Relaxed surfaces of Sn2Zn9Ni12Ge (Cm)

Miller indices refer to the conventional cell with roughly a = 8.5 Å, b = 5.5 Å, c = 12.6 Å, beta = 91.6°. A slab's termination, or an adsorbate's site, needn't be the most stable one. Unless it was free, the lattice is the bulk crystal's, which may come from another functional.

A (001) slab with CO added as an adsorbate (CGe3Ni36OSn6Zn27), relaxed in r2SCAN with the first 36 atoms held:
74
Lattice="7.1556 4.6166 0 -0.89 9.2332 0 0 0 24.7599" pbc="T T F"
Sn 0.099 3.333 5.612
Sn 5.166 3.333 5.612
Sn 2.187 7.95 5.612
Zn 1.59 1.026 5.984
Zn 3.678 5.642 5.984
Zn 5.767 10.259 5.984
Ni 2.626 3.337 6.149
Ni 1.144 5.634 6.149
Ni 6.211 5.634 6.149
Ni -0.352 7.953 6.149
Ni 4.715 7.953 6.149
Ni 3.233 10.251 6.149
Ni 0.996 2.311 8.039
Ni 4.605 4.572 8.039
Ni 3.085 6.928 8.039
Ni 1.626 9.188 8.039
Ni 6.693 9.188 8.039
Ni 5.173 11.544 8.039
Zn 0.016 0.01 8.139
Zn 3.546 2.288 8.127
Zn 2.104 4.627 8.139
Zn 0.568 6.904 8.127
Zn 5.635 6.904 8.127
Zn 4.193 9.243 8.139
Zn 2.034 1.313 10.099
Zn 0.62 3.669 10.074
Zn 5.687 3.669 10.074
Zn 4.123 5.929 10.099
Zn 2.709 8.286 10.074
Zn 6.211 10.546 10.099
Ni 3.138 3.619 10.16
Ni 1.612 5.984 10.16
Ni 6.679 5.984 10.16
Ni 0.159 8.236 10.16
Ni 5.226 8.236 10.16
Ni 3.701 10.6 10.16
Ni 5.193 4.979 12.136
Ni 5.787 11.912 12.136
Zn 0.578 0.373 12.156
Ni 1.624 2.681 12.167
Ge 4.145 2.674 12.162
Ni 0.145 4.953 12.154
Zn 2.665 4.995 12.17
Ge 1.163 7.291 12.152
Ni 3.683 7.324 12.154
Ge 6.232 7.288 12.152
Ni 2.222 9.608 12.167
Zn 4.76 9.602 12.17
Ni 0.099 1.735 14.154
Zn 2.605 1.681 14.245
Zn 1.22 4 14.25
Ni 3.721 3.986 14.154
Zn 6.257 4.037 14.177
Zn -0.382 6.251 14.159
Zn 4.648 6.309 14.159
Ni 2.164 6.376 14.17
Ni 0.732 8.608 14.154
Ni 5.811 8.576 14.17
Zn 3.257 8.696 14.25
Ni 4.275 10.98 14.154
Ni 5.635 5.409 16.116
Ni 6.361 12.138 16.116
Zn 4.8 3.097 16.213
Ni 0.656 5.33 16.166
Ni 4.237 7.633 16.166
Zn 6.804 7.635 16.294
Zn 1.715 7.669 16.294
Ni 2.248 2.935 16.38
Ni 2.711 10.072 16.38
Sn 0.931 0.601 16.564
Sn 3.143 5.338 16.659
Sn 5.269 9.897 16.659
C 3.129 2.019 17.774
O 3.236 2.088 18.939

A (001) slab with CO added as an adsorbate (CGe3Ni36OSn6Zn27), relaxed in r2SCAN with the first 36 atoms held:
74
Lattice="7.1556 4.6166 0 -0.89 9.2332 0 0 0 24.7599" pbc="T T F"
Sn 1.106 0.713 5.588
Sn 3.194 5.33 5.588
Sn 5.283 9.947 5.588
Zn 4.707 3.037 5.976
Zn 1.729 7.654 5.976
Zn 6.796 7.654 5.976
Ni 2.176 3.024 6.106
Ni 0.674 5.353 6.106
Ni 5.741 5.353 6.106
Ni 4.265 7.641 6.106
Ni 2.763 9.97 6.106
Ni 6.353 12.258 6.106
Ni 0.092 1.742 8.093
Zn 2.591 1.671 8.067
Zn 1.182 4.032 8.067
Ni 3.714 3.982 8.093
Zn 6.249 4.032 8.067
Zn -0.388 6.288 8.067
Zn 4.679 6.288 8.067
Ni 2.181 6.359 8.093
Ni 0.736 8.599 8.093
Zn 3.27 8.648 8.067
Ni 5.803 8.599 8.093
Ni 4.269 10.976 8.093
Zn 0.571 0.368 10.095
Ni 1.612 2.682 10.106
Ge 4.146 2.675 10.115
Ni 0.129 4.979 10.106
Zn 2.659 4.985 10.095
Ni 5.196 4.979 10.106
Ge 1.168 7.292 10.115
Ni 3.7 7.299 10.106
Ge 6.235 7.292 10.115
Ni 2.218 9.596 10.106
Zn 4.748 9.601 10.095
Ni 5.789 11.915 10.106
Ni 3.153 3.611 12.097
Ni 1.599 6.013 12.094
Ni 6.674 5.996 12.102
Ni 0.168 8.225 12.102
Ni 5.248 8.212 12.094
Ni 3.7 10.618 12.097
Zn 2.027 1.308 12.174
Zn 0.628 3.683 12.17
Zn 5.696 3.675 12.187
Zn 4.117 5.924 12.199
Zn 2.724 8.288 12.17
Zn 6.204 10.543 12.199
Zn 0.002 0.002 14.135
Zn 3.503 2.26 14.145
Zn 2.084 4.654 14.093
Zn 4.209 9.213 14.093
Ni 0.961 2.322 14.183
Ni 4.598 4.537 14.241
Zn 0.514 6.912 14.185
Ni 3.049 6.933 14.218
Zn 5.62 6.853 14.185
Ni 1.622 9.152 14.183
Ni 6.683 9.154 14.218
Ni 5.139 11.553 14.241
Ni 2.48 3.393 16.084
Ni 1.09 5.61 16.124
Ni 4.67 7.914 16.124
Ni 3.223 10.094 16.084
Zn 1.677 1.082 16.165
Ni 6.224 5.494 16.288
Zn 3.652 5.622 16.274
Ni -0.474 8.023 16.288
Zn 5.738 10.243 16.274
Sn 4.939 3.186 16.583
Sn 0.011 3.312 16.66
Sn 2.132 7.878 16.66
C 7.142 4.608 17.676
O 0.122 0.079 18.838

A (001) slab with CO2H added as an adsorbate (CGe3HNi36O2Sn6Zn27), relaxed in r2SCAN with the first 36 atoms held:
76
Lattice="7.1556 4.6166 0 -0.89 9.2332 0 0 0 24.7599" pbc="T T F"
Sn 1.106 0.713 5.588
Sn 3.194 5.33 5.588
Sn 5.283 9.947 5.588
Zn 4.707 3.037 5.976
Zn 1.729 7.654 5.976
Zn 6.796 7.654 5.976
Ni 2.176 3.024 6.106
Ni 0.674 5.353 6.106
Ni 5.741 5.353 6.106
Ni 4.265 7.641 6.106
Ni 2.763 9.97 6.106
Ni 6.353 12.258 6.106
Ni 0.092 1.742 8.093
Zn 2.591 1.671 8.067
Zn 1.182 4.032 8.067
Ni 3.714 3.982 8.093
Zn 6.249 4.032 8.067
Zn -0.388 6.288 8.067
Zn 4.679 6.288 8.067
Ni 2.181 6.359 8.093
Ni 0.736 8.599 8.093
Zn 3.27 8.648 8.067
Ni 5.803 8.599 8.093
Ni 4.269 10.976 8.093
Zn 0.571 0.368 10.095
Ni 1.612 2.682 10.106
Ge 4.146 2.675 10.115
Ni 0.129 4.979 10.106
Zn 2.659 4.985 10.095
Ni 5.196 4.979 10.106
Ge 1.168 7.292 10.115
Ni 3.7 7.299 10.106
Ge 6.235 7.292 10.115
Ni 2.218 9.596 10.106
Zn 4.748 9.601 10.095
Ni 5.789 11.915 10.106
Ni 3.132 3.612 12.088
Ni 1.607 5.985 12.08
Ni 6.672 5.993 12.079
Ni 0.155 8.23 12.078
Ni 5.226 8.227 12.078
Ni 3.696 10.598 12.081
Zn 0.615 3.675 12.191
Zn 5.665 3.683 12.222
Zn 4.115 5.921 12.233
Zn 2.712 8.26 12.221
Zn 1.142 10.539 12.183
Zn 6.208 10.544 12.187
Zn 0.05 0.034 14.09
Zn 2.132 4.655 14.106
Zn 0.615 6.935 14.112
Zn 5.671 6.939 14.123
Zn 4.226 9.26 14.103
Zn 2.701 11.541 14.106
Ni 1.03 2.334 14.213
Ni -0.431 4.605 14.237
Ni 1.659 9.222 14.233
Ni 5.226 11.553 14.225
Ni 4.616 4.611 14.345
Ni 3.133 6.921 14.332
Ni 2.698 3.359 16.058
Ni 1.191 5.69 16.087
Ni 6.29 5.662 16.069
Ni -0.321 7.993 16.085
Ni 4.775 8.012 16.098
Ni 3.296 10.304 16.093
Zn 1.643 1.074 16.287
Zn 5.824 10.296 16.306
Zn 3.736 5.679 16.519
Sn 0.168 3.373 16.641
Sn 2.222 8.021 16.635
Sn 4.334 12.581 16.731
O 3.849 5.654 18.576
O 5.065 3.778 18.898
C 4.423 4.798 19.283
H 4.371 4.933 20.375

A (001) slab with CO2H added as an adsorbate (CGe3HNi36O2Sn6Zn27), relaxed in r2SCAN with the first 36 atoms held:
76
Lattice="7.1556 4.6166 0 -0.89 9.2332 0 0 0 24.7599" pbc="T T F"
Sn 1.106 0.713 5.588
Sn 3.194 5.33 5.588
Sn 5.283 9.947 5.588
Zn 4.707 3.037 5.976
Zn 1.729 7.654 5.976
Zn 6.796 7.654 5.976
Ni 2.176 3.024 6.106
Ni 0.674 5.353 6.106
Ni 5.741 5.353 6.106
Ni 4.265 7.641 6.106
Ni 2.763 9.97 6.106
Ni 6.353 12.258 6.106
Ni 0.092 1.742 8.093
Zn 2.591 1.671 8.067
Zn 1.182 4.032 8.067
Ni 3.714 3.982 8.093
Zn 6.249 4.032 8.067
Zn -0.388 6.288 8.067
Zn 4.679 6.288 8.067
Ni 2.181 6.359 8.093
Ni 0.736 8.599 8.093
Zn 3.27 8.648 8.067
Ni 5.803 8.599 8.093
Ni 4.269 10.976 8.093
Zn 0.571 0.368 10.095
Ni 1.612 2.682 10.106
Ge 4.146 2.675 10.115
Ni 0.129 4.979 10.106
Zn 2.659 4.985 10.095
Ni 5.196 4.979 10.106
Ge 1.168 7.292 10.115
Ni 3.7 7.299 10.106
Ge 6.235 7.292 10.115
Ni 2.218 9.596 10.106
Zn 4.748 9.601 10.095
Ni 5.789 11.915 10.106
Ni 3.164 3.623 12.096
Ni 1.619 5.999 12.076
Ni 6.687 6.002 12.102
Ni 0.157 8.246 12.103
Ni 5.239 8.206 12.11
Ni 3.706 10.614 12.09
Zn 2.036 1.314 12.176
Zn 0.629 3.679 12.177
Zn 5.697 3.682 12.198
Zn 4.129 5.926 12.212
Zn 2.715 8.288 12.178
Zn 6.208 10.542 12.173
Zn 2.093 4.634 14.104
Zn 0.56 6.893 14.105
Zn 4.183 9.23 14.106
Zn 2.642 11.499 14.123
Ni 0.989 2.316 14.195
Zn 7.132 4.649 14.171
Ni 3.065 6.94 14.228
Zn 5.629 6.854 14.211
Ni 1.601 9.172 14.202
Ni 6.672 9.176 14.2
Ni 5.17 11.532 14.213
Ni 4.601 4.545 14.266
Ni 2.532 3.282 16.084
Ni 1.05 5.615 16.089
Ni -0.452 7.845 16.075
Ni 4.602 7.926 16.121
Ni 3.142 10.16 16.097
Zn 1.52 0.98 16.231
Ni 6.068 5.497 16.323
Zn 3.549 5.584 16.256
Zn 5.667 10.192 16.278
Sn 0.02 3.323 16.569
Sn 2.08 7.902 16.671
Sn 4.128 12.421 16.699
O 6.256 5.564 18.315
O 5.35 3.574 18.86
C 5.898 4.679 19.127
H 6.076 4.887 20.191
